Relaxed structures: Fm-3m SrF2(111) on Immm Rb2PtS2(011)

6 cells of SrF2(111) on 4 of Rb2PtS2(011), with [1-21] along [100]; the film is strained by +3.0% and −0.5% in the plane and −1.0% along its normal. The learned potential PET-MAD placed the film on the substrate, for up to three pairs of terminations. DFT then relaxed up to 6 Å on each side of the interface, with the rest of the substrate held and the rest of the film rigid, and the same atoms of each slab alone.

The interface (72 F, 16 Pt, 32 Rb, 32 S and 36 Sr atoms), relaxed in r2SCAN+rVV10:
188
Lattice="-7.283 0 0 0 -12.191 0 0 0 56" pbc="T T F"
Rb -3.644 -10.524 7.254
Rb -0.003 -10.524 7.254
Rb -5.465 -4.429 7.254
Rb -1.823 -4.429 7.254
S -5.467 -7.806 7.759
S -1.826 -7.806 7.759
S -3.646 -1.711 7.759
S -0.005 -1.711 7.759
Pt -3.648 -6.911 8.991
Pt -0.006 -6.911 8.991
Pt -5.468 -0.816 8.991
Pt -1.827 -0.816 8.991
S -3.647 -12.067 10.199
S -0.006 -12.067 10.199
S -5.468 -5.971 10.199
S -1.827 -5.971 10.199
Rb -5.466 -9.305 10.817
Rb -1.824 -9.305 10.817
Rb -3.645 -3.21 10.817
Rb -0.004 -3.21 10.817
Rb -3.642 -6.228 13.019
Rb 0 -6.228 13.019
Rb -5.462 -0.133 13.019
Rb -1.821 -0.133 13.019
S -3.642 -9.562 13.591
S 0 -9.562 13.591
S -5.462 -3.466 13.591
S -1.821 -3.466 13.591
Pt -5.462 -8.652 14.817
Pt -1.821 -8.652 14.817
Pt -3.642 -2.557 14.817
Pt 0 -2.557 14.817
S -3.642 -7.743 16.044
S 0 -7.743 16.044
S -5.462 -1.647 16.044
S -1.821 -1.647 16.044
Rb -3.642 -11.077 16.615
Rb 0 -11.077 16.615
Rb -5.462 -4.981 16.615
Rb -1.821 -4.981 16.615
Rb -5.462 -7.997 18.852
Rb -1.821 -7.997 18.852
Rb -3.642 -1.902 18.852
Rb 0 -1.902 18.852
S -5.462 -11.331 19.424
S -1.821 -11.331 19.424
S -3.642 -5.236 19.424
S 0 -5.236 19.424
Pt -3.642 -10.422 20.65
Pt 0 -10.422 20.65
Pt -5.462 -4.326 20.65
Pt -1.821 -4.326 20.65
S -5.462 -9.512 21.877
S -1.821 -9.512 21.877
S -3.642 -3.417 21.877
S 0 -3.417 21.877
Rb -3.642 -6.751 22.448
Rb 0 -6.751 22.448
Rb -5.462 -0.655 22.448
Rb -1.821 -0.655 22.448
Rb -7.267 -9.796 24.667
Rb -3.628 -9.811 24.674
Rb -5.468 -3.673 24.66
Rb -1.826 -3.669 24.692
S -5.398 -7.002 25.208
S -1.76 -7 25.2
S -3.694 -0.884 25.321
S -0.056 -0.858 25.305
Pt -7.221 -6.118 26.454
Pt -3.576 -6.121 26.458
Pt -5.516 -12.187 26.579
Pt -1.875 -0.012 26.594
S -1.741 -5.289 27.742
S -5.384 -5.224 27.69
S -3.713 -11.385 27.89
S -0.063 -11.363 27.868
Rb -1.91 -8.632 28.002
Rb -5.546 -8.624 28.121
Rb -7.186 -2.567 28.158
Rb -3.536 -2.519 28.25
F -5.594 -1.929 30.458
F -1.991 -7.973 30.626
F -2.016 -3.65 30.616
F -5.61 -9.798 30.656
F -1.98 -12.007 30.867
F -5.652 -5.931 30.939
Sr -4.397 -11.935 31.259
Sr -0.796 -5.845 31.32
Sr -0.744 -10.001 31.461
Sr -4.447 -3.891 31.496
Sr -4.397 -7.883 31.591
Sr -0.791 -1.764 31.568
F -6.736 -11.993 32.246
F -3.193 -9.926 32.269
F -6.89 -7.938 32.282
F -3.122 -5.854 32.265
F -6.863 -3.796 32.259
F -3.271 -1.821 32.271
F -4.427 -11.96 33.888
F -0.785 -9.972 33.919
F -0.79 -5.863 33.882
F -4.446 -3.863 33.934
F -4.429 -7.895 33.978
F -0.802 -1.796 33.964
Sr -6.816 -11.963 34.743
Sr -3.206 -9.966 34.736
Sr -6.873 -7.9 34.733
Sr -6.859 -3.861 34.742
Sr -3.235 -1.792 34.733
Sr -3.185 -5.867 34.755
F -1.984 -11.972 35.551
F -5.626 -9.94 35.551
F -1.984 -7.908 35.551
F -5.626 -5.877 35.551
F -1.984 -3.845 35.551
F -5.626 -1.813 35.551
F -6.862 -11.971 37.225
F -3.22 -9.94 37.225
F -6.862 -7.908 37.225
F -3.22 -5.876 37.225
F -6.862 -3.844 37.225
F -3.22 -1.812 37.225
Sr -1.995 -11.971 38.038
Sr -5.637 -9.94 38.038
Sr -1.995 -7.908 38.038
Sr -5.637 -5.876 38.038
Sr -1.995 -3.844 38.038
Sr -5.637 -1.812 38.038
F -4.412 -11.972 38.85
F -0.77 -9.94 38.85
F -4.412 -7.908 38.85
F -0.77 -5.877 38.85
F -4.412 -3.845 38.85
F -0.77 -1.813 38.85
F -2.007 -11.971 40.524
F -5.648 -9.94 40.524
F -2.007 -7.908 40.524
F -5.648 -5.876 40.524
F -2.007 -3.844 40.524
F -5.648 -1.812 40.524
Sr -4.423 -11.971 41.337
Sr -0.781 -9.94 41.337
Sr -4.423 -7.908 41.337
Sr -0.781 -5.876 41.337
Sr -4.423 -3.844 41.337
Sr -0.781 -1.812 41.337
F -6.839 -11.972 42.149
F -3.198 -9.94 42.149
F -6.839 -7.908 42.149
F -3.198 -5.877 42.149
F -6.839 -3.845 42.149
F -3.198 -1.813 42.149
F -4.434 -11.971 43.823
F -0.793 -9.94 43.823
F -4.434 -7.908 43.823
F -0.793 -5.876 43.823
F -4.434 -3.844 43.823
F -0.793 -1.812 43.823
Sr -6.855 -11.971 44.639
Sr -3.214 -9.939 44.639
Sr -6.855 -7.907 44.639
Sr -3.214 -5.876 44.639
Sr -6.855 -3.844 44.639
Sr -3.214 -1.812 44.639
F -1.984 -11.971 45.458
F -5.626 -9.939 45.458
F -1.984 -7.907 45.458
F -5.626 -5.875 45.458
F -1.984 -3.843 45.458
F -5.626 -1.812 45.458
F -6.871 -11.971 47.103
F -3.229 -9.939 47.103
F -6.871 -7.907 47.103
F -3.229 -5.875 47.103
F -6.871 -3.843 47.103
F -3.229 -1.812 47.103
Sr -2.005 -11.971 47.919
Sr -5.646 -9.939 47.919
Sr -2.005 -7.907 47.919
Sr -5.646 -5.875 47.919
Sr -2.005 -3.843 47.919
Sr -5.646 -1.812 47.919
F -4.433 -11.969 48.708
F -0.791 -9.937 48.708
F -4.433 -7.905 48.708
F -0.791 -5.873 48.708
F -4.433 -3.841 48.708
F -0.791 -1.81 48.708

The strained slab of Fm-3m SrF2(111) alone (72 F and 36 Sr atoms), relaxed in r2SCAN+rVV10:
108
Lattice="-7.283 0 0 0 -12.191 0 0 0 32" pbc="T T F"
F -1.972 -11.988 6.98
F -5.612 -9.955 6.978
F -1.97 -7.924 6.98
F -5.614 -5.892 6.98
F -1.972 -3.859 6.976
F -5.611 -1.83 6.979
Sr -4.402 -11.986 7.768
Sr -0.76 -9.955 7.769
Sr -4.403 -7.924 7.773
Sr -0.761 -5.892 7.768
Sr -4.403 -3.859 7.77
Sr -0.763 -1.829 7.772
F -6.818 -11.987 8.587
F -3.173 -9.954 8.588
F -6.816 -7.923 8.587
F -3.176 -5.893 8.588
F -6.815 -3.86 8.588
F -3.174 -1.827 8.587
F -4.422 -11.985 10.23
F -0.78 -9.952 10.231
F -4.421 -7.921 10.232
F -0.781 -5.889 10.23
F -4.421 -3.857 10.231
F -0.78 -1.825 10.232
Sr -6.838 -11.983 11.051
Sr -3.197 -9.953 11.052
Sr -6.84 -7.919 11.053
Sr -3.197 -5.888 11.052
Sr -6.839 -3.857 11.052
Sr -3.197 -1.824 11.053
F -1.972 -11.984 11.867
F -5.614 -9.952 11.867
F -1.972 -7.92 11.867
F -5.614 -5.888 11.867
F -1.972 -3.856 11.867
F -5.614 -1.824 11.867
F -6.85 -11.983 13.541
F -3.209 -9.951 13.541
F -6.85 -7.919 13.541
F -3.209 -5.887 13.541
F -6.85 -3.856 13.541
F -3.209 -1.824 13.541
Sr -1.983 -11.983 14.354
Sr -5.625 -9.951 14.354
Sr -1.983 -7.919 14.354
Sr -5.625 -5.887 14.354
Sr -1.983 -3.856 14.354
Sr -5.625 -1.824 14.354
F -4.4 -11.984 15.166
F -0.759 -9.952 15.166
F -4.4 -7.92 15.166
F -0.759 -5.888 15.166
F -4.4 -3.856 15.166
F -0.759 -1.824 15.166
F -1.995 -11.983 16.84
F -5.636 -9.951 16.84
F -1.995 -7.919 16.84
F -5.636 -5.887 16.84
F -1.995 -3.856 16.84
F -5.636 -1.824 16.84
Sr -4.411 -11.983 17.653
Sr -0.769 -9.951 17.653
Sr -4.411 -7.919 17.653
Sr -0.769 -5.887 17.653
Sr -4.411 -3.856 17.653
Sr -0.769 -1.824 17.653
F -6.828 -11.984 18.465
F -3.186 -9.952 18.465
F -6.828 -7.92 18.465
F -3.186 -5.888 18.465
F -6.828 -3.856 18.465
F -3.186 -1.824 18.465
F -4.423 -11.983 20.14
F -0.781 -9.951 20.14
F -4.423 -7.919 20.14
F -0.781 -5.887 20.14
F -4.423 -3.856 20.14
F -0.781 -1.824 20.14
Sr -6.844 -11.983 20.955
Sr -3.202 -9.951 20.955
Sr -6.844 -7.919 20.955
Sr -3.202 -5.887 20.955
Sr -6.844 -3.855 20.955
Sr -3.202 -1.824 20.955
F -1.972 -11.982 21.774
F -5.614 -9.95 21.774
F -1.972 -7.919 21.774
F -5.614 -5.887 21.774
F -1.972 -3.855 21.774
F -5.614 -1.823 21.774
F -6.859 -11.982 23.419
F -3.218 -9.95 23.419
F -6.859 -7.918 23.419
F -3.218 -5.887 23.419
F -6.859 -3.855 23.419
F -3.218 -1.823 23.419
Sr -1.993 -11.982 24.235
Sr -5.635 -9.95 24.235
Sr -1.993 -7.919 24.235
Sr -5.635 -5.887 24.235
Sr -1.993 -3.855 24.235
Sr -5.635 -1.823 24.235
F -4.421 -11.98 25.024
F -0.779 -9.948 25.024
F -4.421 -7.917 25.024
F -0.779 -5.885 25.024
F -4.421 -3.853 25.024
F -0.779 -1.821 25.024
